Relaxed surfaces of Tm3Rh4Ge13 (Pm-3n)

Miller indices refer to the conventional cell with roughly a = 9.0 Å. A slab's termination, or an adsorbate's site, needn't be the most stable one. Unless it was free, the lattice is the bulk crystal's, which may come from another functional.

A (100) slab (26 Ge, 8 Rh and 6 Tm atoms), relaxed in RPBE with the first 18 atoms held:
40
Lattice="9.0584 0 0 0 9.0584 0 0 0 23.033" pbc="T T F"
Ge 2.799 0 9.528
Ge 6.26 0 9.528
Ge 0 0 10.854
Tm 4.529 2.265 10.854
Ge 1.325 2.799 10.854
Ge 7.733 2.799 10.854
Ge 1.325 6.26 10.854
Ge 7.733 6.26 10.854
Tm 4.529 6.794 10.854
Ge 2.799 0 12.179
Ge 6.26 0 12.179
Ge 3.204 4.529 12.584
Ge 5.855 4.529 12.584
Rh 2.265 2.265 13.118
Rh 6.794 2.265 13.118
Tm 0 4.529 13.118
Rh 2.265 6.794 13.118
Rh 6.794 6.794 13.118
Ge 4.529 1.408 7.798
Ge 4.529 7.65 7.798
Ge 0 1.332 8.301
Ge 0 7.726 8.301
Ge 3.242 4.529 8.47
Ge 5.817 4.529 8.47
Rh 2.3 2.282 8.7
Rh 6.759 2.282 8.7
Rh 2.3 6.777 8.7
Rh 6.759 6.777 8.7
Tm 0 4.529 8.796
Ge 0 1.64 14.159
Ge 0 7.418 14.159
Ge 4.529 1.883 14.346
Ge 4.529 7.175 14.346
Tm 2.281 0 15.108
Tm 6.777 0 15.108
Ge 4.529 4.529 15.183
Ge 1.841 3.157 15.57
Ge 7.218 3.157 15.57
Ge 1.841 5.902 15.57
Ge 7.218 5.902 15.57

A (100) slab (26 Ge, 8 Rh and 6 Tm atoms), relaxed in RPBE with the first 20 atoms held:
40
Lattice="9.0584 0 0 0 9.0584 0 0 0 23.033" pbc="T T F"
Ge 4.529 1.408 6.548
Ge 4.529 7.65 6.548
Ge 0 1.332 7.051
Ge 0 7.726 7.051
Ge 3.242 4.529 7.22
Ge 5.817 4.529 7.22
Rh 2.3 2.282 7.45
Rh 6.759 2.282 7.45
Rh 2.3 6.777 7.45
Rh 6.759 6.777 7.45
Tm 0 4.529 7.546
Ge 2.799 0 8.278
Ge 6.26 0 8.278
Ge 0 0 9.604
Tm 4.529 2.265 9.604
Ge 1.325 2.799 9.604
Ge 7.733 2.799 9.604
Ge 1.325 6.26 9.604
Ge 7.733 6.26 9.604
Tm 4.529 6.794 9.604
Ge 2.451 0 10.816
Ge 6.608 0 10.816
Ge 3.24 4.529 11.546
Ge 5.819 4.529 11.546
Rh 2.281 2.269 11.825
Rh 6.777 2.269 11.825
Rh 2.281 6.79 11.825
Rh 6.777 6.79 11.825
Tm 0 4.529 11.86
Ge 0 1.688 12.942
Ge 0 7.37 12.942
Ge 4.529 1.798 12.954
Ge 4.529 7.26 12.954
Tm 2.263 0 13.805
Tm 6.795 0 13.805
Ge 4.529 4.529 14.07
Ge 1.888 3.161 14.311
Ge 7.17 3.161 14.311
Ge 1.888 5.898 14.311
Ge 7.17 5.898 14.311

A (100) slab (26 Ge, 8 Rh and 6 Tm atoms), relaxed in RPBE with the first 20 atoms held:
40
Lattice="9.0584 0 0 0 9.0584 0 0 0 23.033" pbc="T T F"
Ge 1.841 3.157 6.213
Ge 7.218 3.157 6.213
Ge 1.841 5.902 6.213
Ge 7.218 5.902 6.213
Ge 4.529 4.529 6.6
Tm 2.281 0 6.675
Tm 6.777 0 6.675
Ge 4.529 1.883 7.437
Ge 4.529 7.175 7.437
Ge 0 1.64 7.624
Ge 0 7.418 7.624
Rh 2.265 2.265 8.665
Rh 6.794 2.265 8.665
Tm 0 4.529 8.665
Rh 2.265 6.794 8.665
Rh 6.794 6.794 8.665
Ge 3.204 4.529 9.199
Ge 5.855 4.529 9.199
Ge 2.799 0 9.604
Ge 6.26 0 9.604
Ge 0 0 10.78
Tm 4.529 2.23 10.865
Ge 1.383 2.914 10.879
Ge 7.675 2.914 10.879
Ge 1.383 6.144 10.879
Ge 7.675 6.144 10.879
Tm 4.529 6.828 10.865
Ge 2.724 0 12.309
Ge 6.335 0 12.309
Tm 0 4.529 12.936
Rh 2.29 2.295 13.046
Rh 6.768 2.295 13.046
Rh 2.29 6.763 13.046
Rh 6.768 6.763 13.046
Ge 3.247 4.529 13.258
Ge 5.812 4.529 13.258
Ge 0 1.33 13.4
Ge 0 7.729 13.4
Ge 4.529 1.405 13.942
Ge 4.529 7.653 13.942

A (100) slab with H added as an adsorbate (26 Ge, 1 H, 8 Rh and 6 Tm atoms), relaxed in RPBE with the first 20 atoms held:
41
Lattice="9.0584 0 0 0 9.0584 0 0 0 23.033" pbc="T T F"
Ge 1.841 3.157 6.213
Ge 7.218 3.157 6.213
Ge 1.841 5.902 6.213
Ge 7.218 5.902 6.213
Ge 4.529 4.529 6.6
Tm 2.281 0 6.675
Tm 6.777 0 6.675
Ge 4.529 1.883 7.437
Ge 4.529 7.175 7.437
Ge 0 1.64 7.624
Ge 0 7.418 7.624
Rh 2.265 2.265 8.665
Rh 6.794 2.265 8.665
Tm 0 4.529 8.665
Rh 2.265 6.794 8.665
Rh 6.794 6.794 8.665
Ge 3.204 4.529 9.199
Ge 5.855 4.529 9.199
Ge 2.799 0 9.604
Ge 6.26 0 9.604
Ge 9.031 8.839 10.737
Tm 4.525 6.836 10.844
Tm 4.533 2.237 10.865
Ge 1.376 2.839 10.886
Ge 7.687 2.876 10.877
Ge 1.33 6.195 10.869
Ge 7.683 6.152 10.883
Ge 2.759 0.029 12.328
Ge 6.283 9.042 12.319
Rh 6.774 2.264 13.045
Tm 0.017 4.486 12.963
Rh 2.296 6.761 13.024
Rh 6.762 6.75 13.044
Rh 2.225 2.317 13.149
Ge 3.31 4.544 13.068
Ge 5.85 4.5 13.178
Ge 9 1.215 13.44
Ge 0.002 7.658 13.449
Ge 4.517 1.436 13.965
Ge 4.517 7.614 13.95
H 1.418 3.25 14.28

A (100) slab with H added as an adsorbate (26 Ge, 1 H, 8 Rh and 6 Tm atoms), relaxed in RPBE with the first 20 atoms held:
41
Lattice="9.0584 0 0 0 9.0584 0 0 0 23.033" pbc="T T F"
Ge 4.529 1.408 6.548
Ge 4.529 7.65 6.548
Ge 0 1.332 7.051
Ge 0 7.726 7.051
Ge 3.242 4.529 7.22
Ge 5.817 4.529 7.22
Rh 2.3 2.282 7.45
Rh 6.759 2.282 7.45
Rh 2.3 6.777 7.45
Rh 6.759 6.777 7.45
Tm 0 4.529 7.546
Ge 2.799 0 8.278
Ge 6.26 0 8.278
Ge 0 0 9.604
Tm 4.529 2.265 9.604
Ge 1.325 2.799 9.604
Ge 7.733 2.799 9.604
Ge 1.325 6.26 9.604
Ge 7.733 6.26 9.604
Tm 4.529 6.794 9.604
Ge 2.786 9.031 10.919
Ge 6.272 9.031 10.919
Ge 3.152 4.498 11.363
Ge 5.906 4.498 11.363
Rh 2.255 6.761 11.818
Rh 6.804 6.761 11.818
Rh 2.233 2.241 11.879
Rh 6.826 2.241 11.879
Tm 0 4.515 11.907
Ge 0 1.313 12.479
Ge 0 7.646 12.582
Ge 4.529 1.528 12.676
Ge 4.529 6.456 13.036
Tm 2.743 8.736 13.959
Tm 6.316 8.736 13.959
Ge 4.529 4.02 14.076
Ge 1.441 5.986 14.25
Ge 7.617 5.986 14.25
Ge 2.034 3.27 14.315
Ge 7.024 3.27 14.315
H 4.529 8.69 15.163

A (100) slab (26 Ge, 8 Rh and 6 Tm atoms), relaxed in RPBE with the first 20 atoms held:
40
Lattice="9.0584 0 0 0 9.0584 0 0 0 23.033" pbc="T T F"
Ge 4.529 1.408 6.548
Ge 4.529 7.65 6.548
Ge 0 1.332 7.051
Ge 0 7.726 7.051
Ge 3.242 4.529 7.22
Ge 5.817 4.529 7.22
Rh 2.3 2.282 7.45
Rh 6.759 2.282 7.45
Rh 2.3 6.777 7.45
Rh 6.759 6.777 7.45
Tm 0 4.529 7.546
Ge 2.799 0 8.278
Ge 6.26 0 8.278
Ge 0 0 9.604
Tm 4.529 2.265 9.604
Ge 1.325 2.799 9.604
Ge 7.733 2.799 9.604
Ge 1.325 6.26 9.604
Ge 7.733 6.26 9.604
Tm 4.529 6.794 9.604
Ge 3.012 0.001 10.905
Ge 6.047 0.001 10.905
Ge 3.217 4.513 11.695
Ge 5.842 4.513 11.695
Rh 2.268 2.224 11.823
Rh 6.79 2.224 11.823
Tm 0 4.51 11.811
Rh 2.31 6.819 11.784
Rh 6.749 6.819 11.784
Ge 0 7.717 12.22
Ge 0 1.428 12.669
Ge 4.529 1.645 12.91
Ge 4.529 7.031 13.142
Tm 2.29 8.953 13.789
Tm 6.768 8.953 13.789
Ge 1.348 6.057 14.145
Ge 7.711 6.057 14.145
Ge 2.19 3.403 14.247
Ge 6.868 3.403 14.247
Ge 4.529 4.61 14.191
